Relaxed structures from a DFT study of these cases:
- cleavage on the (100) plane of Si (Fd-3m)
- the (100) surface of Si (Fd-3m); cut between atomic planes 1.36 Å apart

They can include metastable forms, forms that only their symmetry keeps from distorting, and reference structures, such as a clean host or a free molecule. Many lattices were held, and may come from another functional. Learned potentials proposed many of the starting structures, and made any amorphous part.

A slab (14 Si atoms), relaxed in r2SCAN with the first 4 atoms held:
14
Lattice="3.8467 0 0 0 3.8467 0 0 0 30.2" pbc="T T F"
Si 0 0 13.05
Si 1.923 0 14.41
Si 1.923 1.923 15.77
Si 0 1.923 17.13
Si 0 1.923 6.27
Si 0 0 7.624
Si 1.923 0 8.982
Si 1.923 1.923 10.33
Si 0 1.923 11.691
Si 0 0 18.489
Si 1.923 0 19.85
Si 1.923 1.923 21.198
Si 0 1.923 22.556
Si 0 0 23.91

A slab (14 Si atoms, net moment 1.3 μB), relaxed in r2SCAN with the first 4 atoms held:
14
Lattice="3.8467 0 0 0 3.8467 0 0 0 30.2" pbc="T T F"
Si 0 0 13.05
Si 1.923 0 14.41
Si 1.923 1.923 15.77
Si 0 1.923 17.13
Si 0 1.923 6.292
Si 0 0 7.625
Si 1.923 0 8.983
Si 1.923 1.923 10.332
Si 0 1.923 11.692
Si 0 0 18.488
Si 1.923 0 19.848
Si 1.923 1.923 21.197
Si 0 1.923 22.555
Si 0 0 23.888

A slab (14 Si atoms), relaxed in r2SCAN with the first 4 atoms held:
14
Lattice="3.8467 0 0 0 3.8467 0 0 0 30.2" pbc="T T F"
Si 0 3.846 13.05
Si 1.923 3.846 14.41
Si 1.923 1.923 15.77
Si 0 1.923 17.13
Si 0.685 1.927 6.404
Si 3.842 0.004 7.589
Si 1.942 3.845 8.974
Si 1.922 1.921 10.333
Si 3.846 1.922 11.693
Si 3.846 3.846 18.487
Si 1.922 0.001 19.847
Si 1.942 1.924 21.205
Si 3.842 1.918 22.591
Si 0.685 3.842 23.775

A slab (56 Si atoms), relaxed in r2SCAN with the first 16 atoms held:
56
Lattice="7.6933 0 0 0 7.6933 0 0 0 30.2" pbc="T T F"
Si 0 -0.001 13.05
Si 3.847 -0.001 13.05
Si 0 3.846 13.05
Si 3.847 3.846 13.05
Si 1.923 -0.001 14.41
Si 5.77 -0.001 14.41
Si 1.923 3.846 14.41
Si 5.77 3.846 14.41
Si 1.923 1.923 15.77
Si 5.77 1.923 15.77
Si 1.923 5.769 15.77
Si 5.77 5.769 15.77
Si 0 1.923 17.13
Si 3.847 1.923 17.13
Si 0 5.769 17.13
Si 3.847 5.769 17.13
Si 0.685 1.927 6.404
Si 4.531 1.927 6.404
Si 0.685 5.774 6.404
Si 4.531 5.774 6.404
Si 3.842 0.004 7.589
Si 7.689 0.004 7.589
Si 3.842 3.85 7.589
Si 7.689 3.85 7.589
Si 1.942 3.845 8.974
Si 5.788 3.845 8.974
Si 1.942 7.691 8.974
Si 5.788 7.691 8.974
Si 1.922 1.921 10.333
Si 5.768 1.921 10.333
Si 1.922 5.768 10.333
Si 5.768 5.768 10.333
Si -0.001 1.922 11.693
Si 3.846 1.922 11.693
Si -0.001 5.769 11.693
Si 3.846 5.769 11.693
Si -0.001 -0.001 18.487
Si 3.846 -0.001 18.487
Si -0.001 3.846 18.487
Si 3.846 3.846 18.487
Si 1.922 0.001 19.847
Si 5.768 0.001 19.847
Si 1.922 3.847 19.847
Si 5.768 3.847 19.847
Si 1.942 1.924 21.205
Si 5.788 1.924 21.205
Si 1.942 5.771 21.205
Si 5.788 5.771 21.205
Si 3.842 1.918 22.591
Si 7.689 1.918 22.591
Si 3.842 5.765 22.591
Si 7.689 5.765 22.591
Si 0.685 3.842 23.775
Si 4.531 3.842 23.775
Si 0.685 7.688 23.775
Si 4.531 7.688 23.775

A slab (28 Si atoms), relaxed in r2SCAN with the first 8 atoms held:
28
Lattice="3.8467 -3.8467 0 3.8467 3.8467 0 0 0 30.2" pbc="T T F"
Si 0 -0.001 13.05
Si 3.847 -0.001 13.05
Si 1.923 -0.001 14.41
Si 5.77 -0.001 14.41
Si 1.923 -1.924 15.77
Si 1.923 1.923 15.77
Si 3.847 -1.924 17.13
Si 3.847 1.923 17.13
Si 4.531 -1.92 6.404
Si 4.531 1.927 6.404
Si 3.842 0.004 7.589
Si 7.689 0.004 7.589
Si 1.942 -0.002 8.974
Si 5.788 -0.002 8.974
Si 1.922 1.921 10.333
Si 5.768 1.921 10.333
Si 3.846 -1.924 11.693
Si 3.846 1.922 11.693
Si 3.846 -0.001 18.487
Si 3.846 3.846 18.487
Si 1.922 0.001 19.847
Si 5.768 0.001 19.847
Si 1.942 -1.923 21.205
Si 1.942 1.924 21.205
Si 3.842 -1.928 22.591
Si 3.842 1.918 22.591
Si 0.685 -0.005 23.775
Si 4.531 -0.005 23.775

A slab (28 Si atoms), relaxed in r2SCAN with the first 8 atoms held:
28
Lattice="3.8467 -3.8467 0 3.8467 3.8467 0 0 0 30.2" pbc="T T F"
Si 3.845 0 13.049
Si 7.692 0 13.049
Si 1.922 0 14.409
Si 5.769 0 14.409
Si 5.769 -1.923 15.769
Si 5.769 1.924 15.769
Si 3.845 -1.923 17.129
Si 3.845 1.924 17.129
Si 3.207 1.922 6.222
Si 4.834 -1.925 6.849
Si 3.845 0.078 7.576
Si 3.844 3.767 7.575
Si 1.938 -0.109 8.965
Si 5.785 0.11 8.967
Si 5.767 -1.924 10.24
Si 5.767 1.925 10.43
Si 3.884 -1.923 11.691
Si 3.805 1.924 11.692
Si 3.886 0 18.486
Si 7.653 0 18.487
Si 1.924 -0.001 19.748
Si 5.77 0.001 19.938
Si 1.906 -1.814 21.213
Si 1.906 1.814 21.211
Si 3.847 -1.843 22.603
Si 3.846 1.846 22.602
Si 6.704 0.002 23.329
Si 4.484 0.002 23.956

A slab (56 Si atoms), relaxed in r2SCAN with the first 12 atoms held:
56
Lattice="7.6933 0 0 0 7.6933 0 0 0 31.5" pbc="T T F"
Si 0 0 14.41
Si 3.847 0 14.41
Si 0 3.847 14.41
Si 3.847 3.847 14.41
Si 1.923 0 15.77
Si 5.77 0 15.77
Si 1.923 3.847 15.77
Si 5.77 3.847 15.77
Si 1.923 1.923 17.13
Si 5.77 1.923 17.13
Si 1.923 5.77 17.13
Si 5.77 5.77 17.13
Si 1.923 2.333 5.726
Si 1.923 4.654 6.204
Si 0.733 2.019 7.764
Si 3.113 2.019 7.764
Si 0.646 5.688 7.812
Si 3.2 5.689 7.812
Si 0.101 0.041 8.863
Si 3.746 0.041 8.863
Si 0.069 3.83 9.088
Si 3.777 3.83 9.088
Si 5.77 7.674 10.154
Si 5.77 3.824 10.32
Si 1.923 7.686 10.37
Si 1.923 3.885 10.507
Si 5.77 1.872 11.631
Si 5.77 5.788 11.625
Si 1.923 1.906 11.739
Si 1.923 5.812 11.786
Si 3.869 1.909 13.046
Si 7.672 1.908 13.046
Si 3.879 5.784 13.057
Si 7.66 5.785 13.057
Si 0.015 1.892 18.487
Si 3.83 1.909 18.482
Si 0.001 5.774 18.49
Si 3.848 5.815 18.494
Si 7.686 3.83 19.806
Si 3.79 3.859 19.776
Si 3.818 0.027 19.92
Si 0.07 7.677 19.895
Si 5.715 3.707 21.072
Si 5.803 0.042 21.193
Si 1.904 3.856 21.158
Si 1.941 0.016 21.404
Si 5.783 5.678 22.341
Si 5.922 1.951 22.628
Si 1.878 2.055 22.632
Si 1.936 5.676 22.706
Si 7.619 4.848 23.735
Si 3.968 5.005 23.826
Si 4.38 0.262 23.94
Si 3.861 2.525 23.883
Si 0.031 2.462 24.108
Si 5.846 6.152 24.739

A slab (56 Si atoms), relaxed in r2SCAN with the first 16 atoms held:
56
Lattice="7.6933 0 0 0 7.6933 0 0 0 30.2" pbc="T T F"
Si -0.001 0.001 13.05
Si 3.846 0.001 13.05
Si -0.001 3.848 13.05
Si 3.846 3.848 13.05
Si 1.923 0.001 14.41
Si 5.769 0.001 14.41
Si 1.923 3.848 14.41
Si 5.769 3.848 14.41
Si 1.923 1.924 15.77
Si 5.769 1.924 15.77
Si 1.923 5.771 15.77
Si 5.769 5.771 15.77
Si -0.001 1.924 17.13
Si 3.846 1.924 17.13
Si -0.001 5.771 17.13
Si 3.846 5.771 17.13
Si 4.48 1.926 6.131
Si 7.059 5.772 6.131
Si 6.701 1.926 6.845
Si 4.838 5.773 6.845
Si 3.955 0.107 7.577
Si 3.955 3.744 7.578
Si 7.584 3.954 7.577
Si 7.584 7.59 7.578
Si 1.923 0.001 8.823
Si 1.922 3.847 8.823
Si 5.769 3.846 9.113
Si 5.769 7.692 9.113
Si 1.893 1.924 10.23
Si 1.952 5.77 10.23
Si 5.738 1.923 10.439
Si 5.801 5.769 10.439
Si 0.019 1.924 11.691
Si 3.778 1.924 11.693
Si 0.067 5.771 11.693
Si 3.827 5.771 11.691
Si 3.914 0.001 18.486
Si 7.673 0 18.489
Si 3.865 3.847 18.489
Si 7.624 3.848 18.486
Si 1.892 3.839 19.74
Si 1.954 7.686 19.74
Si 5.799 0.004 19.949
Si 5.74 3.85 19.949
Si 1.921 1.915 21.067
Si 1.924 5.761 21.067
Si 5.769 1.928 21.356
Si 5.77 5.774 21.356
Si 3.736 1.827 22.599
Si 0.106 2.038 22.605
Si 0.11 5.674 22.599
Si 3.739 5.884 22.605
Si 0.991 0.011 23.334
Si 2.854 3.858 23.334
Si 3.212 0.01 24.048
Si 0.634 3.857 24.048
